Relaxed structures from a DFT study of CCCC adsorbed on Ru/Si-terminated CsCl-type RuSi(110)

They can include metastable forms and reference structures, such as a clean host or a free molecule. Learned potentials proposed many of the starting structures, and made any amorphous part.

A slab (C4Ru32Si32), relaxed in rev-vdW-DF2 with the first 32 atoms held:
68
Lattice="10.1525 0 0 -3.3842 9.5719 0 0 0 22.5" pbc="T T F"
Ru 0.846 1.196 6
Si 3.384 1.196 6
Ru 5.922 1.196 6
Si 8.46 1.196 6
Si 0 3.59 6
Ru 2.538 3.59 6
Si 5.076 3.59 6
Ru 7.614 3.59 6
Ru -0.846 5.982 6
Si 1.692 5.982 6
Ru 4.23 5.982 6
Si 6.768 5.982 6
Si -1.692 8.375 6
Ru 0.846 8.375 6
Si 3.384 8.375 6
Ru 5.922 8.375 6
Si 0 0 8.072
Ru 2.538 0 8.072
Si 5.076 0 8.072
Ru 7.614 0 8.072
Ru -0.846 2.393 8.072
Si 1.692 2.393 8.072
Ru 4.23 2.393 8.072
Si 6.768 2.393 8.072
Si -1.692 4.786 8.072
Ru 0.846 4.786 8.072
Si 3.384 4.786 8.072
Ru 5.922 4.786 8.072
Ru -2.538 7.179 8.072
Si 0 7.179 8.072
Ru 2.538 7.179 8.072
Si 5.076 7.179 8.072
Ru 5.926 1.201 10.054
Ru 2.522 3.614 10.09
Si 5.099 3.614 10.14
Ru 7.605 3.612 10.078
Ru -0.834 5.976 10.128
Ru 4.233 5.991 10.088
Ru 0.853 8.366 10.086
Si 3.356 8.357 10.148
Ru 5.949 8.372 10.119
Ru 0.854 1.198 10.212
Si 3.444 1.166 10.161
Si 8.406 1.219 10.164
Si -0.036 3.581 10.19
Si 1.69 5.971 10.197
Si 6.769 5.989 10.19
Si -1.66 8.372 10.191
Si 1.962 2.341 12.099
Ru 4.318 2.474 12.08
Ru 5.918 4.822 12.129
Ru 2.535 7.138 12.131
Ru 4.112 9.514 12.1
Si 9.841 0.056 12.157
Ru 9.147 2.462 12.171
Ru 0.756 4.644 12.225
Ru -2.403 7.266 12.213
Ru -0.675 9.519 12.194
Si 3.368 4.793 12.306
Si 8.389 4.885 12.263
Si 0.076 7.051 12.277
Si 5.072 7.162 12.251
Si 5.087 0.038 12.391
Si 6.749 2.35 12.378
C 0.729 2.993 13.53
C -2.424 8.909 13.469
C 1.319 0.515 13.981
C 1.02 1.831 14.072

A slab (C4Ru32Si32), relaxed in rev-vdW-DF2 with the first 32 atoms held:
68
Lattice="10.1525 0 0 -3.3842 9.5719 0 0 0 22.5" pbc="T T F"
Ru 0.846 1.196 6
Si 3.384 1.196 6
Ru 5.922 1.196 6
Si 8.46 1.196 6
Si 0 3.59 6
Ru 2.538 3.59 6
Si 5.076 3.59 6
Ru 7.614 3.59 6
Ru -0.846 5.982 6
Si 1.692 5.982 6
Ru 4.23 5.982 6
Si 6.768 5.982 6
Si -1.692 8.375 6
Ru 0.846 8.375 6
Si 3.384 8.375 6
Ru 5.922 8.375 6
Si 0 0 8.072
Ru 2.538 0 8.072
Si 5.076 0 8.072
Ru 7.614 0 8.072
Ru -0.846 2.393 8.072
Si 1.692 2.393 8.072
Ru 4.23 2.393 8.072
Si 6.768 2.393 8.072
Si -1.692 4.786 8.072
Ru 0.846 4.786 8.072
Si 3.384 4.786 8.072
Ru 5.922 4.786 8.072
Ru -2.538 7.179 8.072
Si 0 7.179 8.072
Ru 2.538 7.179 8.072
Si 5.076 7.179 8.072
Ru 0.857 1.181 10.078
Ru 5.908 1.202 10.103
Si 0.016 3.557 10.149
Ru 2.549 3.552 10.068
Ru 7.595 3.618 10.147
Ru 4.239 5.994 10.071
Si 6.772 6.014 10.148
Ru 0.832 8.361 10.097
Ru 5.931 8.377 10.086
Si 3.381 1.184 10.167
Si 8.474 1.185 10.163
Si 5.04 3.593 10.184
Ru -0.877 5.976 10.156
Si 1.729 5.981 10.192
Si -1.691 8.398 10.16
Si 3.376 8.381 10.173
Ru 2.537 0.018 12.123
Ru -0.789 2.324 12.114
Ru 0.898 4.787 12.108
Ru 4.251 9.565 12.118
Si 6.866 2.339 12.195
Ru 4.337 2.405 12.213
Si 1.774 2.468 12.215
Ru 5.848 4.836 12.185
Si -0.068 7.186 12.192
Ru 2.481 7.222 12.168
Si 4.929 7.168 12.181
Ru 7.488 7.22 12.183
Si 5.095 0.059 12.295
Si 6.772 9.539 12.287
Si -1.441 4.611 12.365
Si 2.914 5.119 13.192
C 7.552 5.573 13.455
C 4.319 3.972 13.629
C 5.435 4.443 14.3
C 6.575 5.027 14.256

A slab (C4Ru32Si32), relaxed in rev-vdW-DF2 with the first 32 atoms held:
68
Lattice="10.1525 0 0 -3.3842 9.5719 0 0 0 22.5" pbc="T T F"
Ru 0.846 1.196 6
Si 3.384 1.196 6
Ru 5.922 1.196 6
Si 8.46 1.196 6
Si 0 3.59 6
Ru 2.538 3.59 6
Si 5.076 3.59 6
Ru 7.614 3.59 6
Ru -0.846 5.982 6
Si 1.692 5.982 6
Ru 4.23 5.982 6
Si 6.768 5.982 6
Si -1.692 8.375 6
Ru 0.846 8.375 6
Si 3.384 8.375 6
Ru 5.922 8.375 6
Si 0 0 8.072
Ru 2.538 0 8.072
Si 5.076 0 8.072
Ru 7.614 0 8.072
Ru -0.846 2.393 8.072
Si 1.692 2.393 8.072
Ru 4.23 2.393 8.072
Si 6.768 2.393 8.072
Si -1.692 4.786 8.072
Ru 0.846 4.786 8.072
Si 3.384 4.786 8.072
Ru 5.922 4.786 8.072
Ru -2.538 7.179 8.072
Si 0 7.179 8.072
Ru 2.538 7.179 8.072
Si 5.076 7.179 8.072
Ru 0.826 1.203 10.07
Ru 5.923 1.196 10.075
Si 8.451 1.18 10.147
Ru 2.527 3.598 10.112
Ru 7.647 3.59 10.146
Ru 4.218 6 10.07
Ru 0.857 8.344 10.146
Si 3.397 8.39 10.147
Ru 5.907 8.386 10.084
Si 3.386 1.201 10.156
Si 0.008 3.577 10.184
Si 5.073 3.587 10.156
Ru -0.815 5.96 10.199
Si 1.706 5.979 10.185
Si 6.74 6.001 10.155
Si -1.719 8.396 10.155
Ru 2.521 0.05 12.095
Ru 7.58 0.025 12.104
Ru 4.267 2.367 12.119
Ru 5.87 4.786 12.096
Ru 7.539 7.232 12.124
Ru -0.744 2.334 12.175
Si 6.783 2.412 12.23
Ru 2.628 7.104 12.175
Si 1.679 9.552 12.23
Si 0.006 0.025 12.298
Si 1.79 2.351 12.29
Ru 1.019 4.665 12.267
Si 3.457 4.708 12.289
Si 8.224 4.899 12.284
Si 5.055 7.166 12.299
Si -0.185 7.364 12.284
C -0.844 3.885 13.465
C 1.132 6.679 13.464
C -0.007 4.604 14.275
C 0.736 5.65 14.277

A slab (C4Ru32Si32), relaxed in rev-vdW-DF2 with the first 32 atoms held:
68
Lattice="10.1525 0 0 -3.3842 9.5719 0 0 0 22.5" pbc="T T F"
Ru 0.846 1.196 6
Si 3.384 1.196 6
Ru 5.922 1.196 6
Si 8.46 1.196 6
Si 0 3.59 6
Ru 2.538 3.59 6
Si 5.076 3.59 6
Ru 7.614 3.59 6
Ru -0.846 5.982 6
Si 1.692 5.982 6
Ru 4.23 5.982 6
Si 6.768 5.982 6
Si -1.692 8.375 6
Ru 0.846 8.375 6
Si 3.384 8.375 6
Ru 5.922 8.375 6
Si 0 0 8.072
Ru 2.538 0 8.072
Si 5.076 0 8.072
Ru 7.614 0 8.072
Ru -0.846 2.393 8.072
Si 1.692 2.393 8.072
Ru 4.23 2.393 8.072
Si 6.768 2.393 8.072
Si -1.692 4.786 8.072
Ru 0.846 4.786 8.072
Si 3.384 4.786 8.072
Ru 5.922 4.786 8.072
Ru -2.538 7.179 8.072
Si 0 7.179 8.072
Ru 2.538 7.179 8.072
Si 5.076 7.179 8.072
Ru 0.833 1.202 10.093
Ru 5.97 1.171 10.128
Si 8.479 1.235 10.139
Ru 2.528 3.591 10.074
Ru 7.623 3.593 10.084
Ru -0.813 5.984 10.141
Ru 4.238 5.998 10.084
Si 6.767 5.973 10.15
Ru 5.861 8.436 10.132
Si 3.367 1.199 10.164
Si -0.007 3.579 10.169
Si 5.076 3.59 10.165
Si 1.691 5.956 10.163
Si -1.719 8.398 10.169
Ru 0.863 8.352 10.151
Si 3.379 8.378 10.195
Ru 2.503 0.044 12.129
Ru 4.223 2.395 12.098
Ru 9.276 2.395 12.124
Ru 5.946 4.758 12.115
Ru 7.548 7.173 12.084
Si 5.001 0.06 12.18
Ru 0.956 4.734 12.178
Si 3.466 4.719 12.243
Si -1.69 4.802 12.246
Ru 2.646 7.065 12.173
Si 5.115 7.103 12.221
Si 1.707 2.417 12.319
Si 6.753 2.4 12.256
Si -0.261 7.282 12.336
Ru 4.155 9.533 12.344
Si 6.763 9.57 12.261
C 0.908 6.354 13.502
C 3.563 8.866 14.032
C 1.784 7.048 14.234
C 2.763 7.892 14.423

A slab (C4Ru32Si32), relaxed in rev-vdW-DF2 with the first 32 atoms held:
68
Lattice="10.1525 0 0 -3.3842 9.5719 0 0 0 22.5" pbc="T T F"
Ru 0.846 1.196 6
Si 3.384 1.196 6
Ru 5.922 1.196 6
Si 8.46 1.196 6
Si 0 3.59 6
Ru 2.538 3.59 6
Si 5.076 3.59 6
Ru 7.614 3.59 6
Ru -0.846 5.982 6
Si 1.692 5.982 6
Ru 4.23 5.982 6
Si 6.768 5.982 6
Si -1.692 8.375 6
Ru 0.846 8.375 6
Si 3.384 8.375 6
Ru 5.922 8.375 6
Si 0 0 8.072
Ru 2.538 0 8.072
Si 5.076 0 8.072
Ru 7.614 0 8.072
Ru -0.846 2.393 8.072
Si 1.692 2.393 8.072
Ru 4.23 2.393 8.072
Si 6.768 2.393 8.072
Si -1.692 4.786 8.072
Ru 0.846 4.786 8.072
Si 3.384 4.786 8.072
Ru 5.922 4.786 8.072
Ru -2.538 7.179 8.072
Si 0 7.179 8.072
Ru 2.538 7.179 8.072
Si 5.076 7.179 8.072
Ru 0.769 1.234 10.132
Si 3.393 1.201 10.15
Ru 5.921 1.187 10.084
Si 8.431 1.166 10.139
Ru 2.526 3.577 10.084
Ru 7.654 3.553 10.128
Ru 4.225 5.991 10.074
Ru 0.856 8.344 10.14
Ru 5.912 8.386 10.093
Si -0.004 3.594 10.195
Si 5.075 3.59 10.165
Ru -0.819 5.975 10.151
Si 1.717 5.992 10.163
Si 6.76 5.998 10.164
Si -1.722 8.394 10.169
Si 3.392 8.386 10.169
Ru 7.602 0.028 12.124
Ru 2.522 0.064 12.084
Ru 4.264 2.38 12.115
Ru 5.918 4.793 12.097
Ru 7.561 7.198 12.129
Si 1.776 2.382 12.221
Ru 0.99 4.723 12.173
Si 3.475 4.731 12.243
Si 8.379 4.837 12.18
Ru 2.625 7.093 12.178
Si 1.678 9.565 12.246
Si 0 0.005 12.26
Si 6.756 2.405 12.256
Ru -0.833 2.478 12.345
Si 5.059 7.157 12.319
Si -0.185 7.391 12.336
C 1.081 6.598 13.503
C -0.402 3.258 14.033
C 0.72 5.54 14.234
C 0.251 4.336 14.423
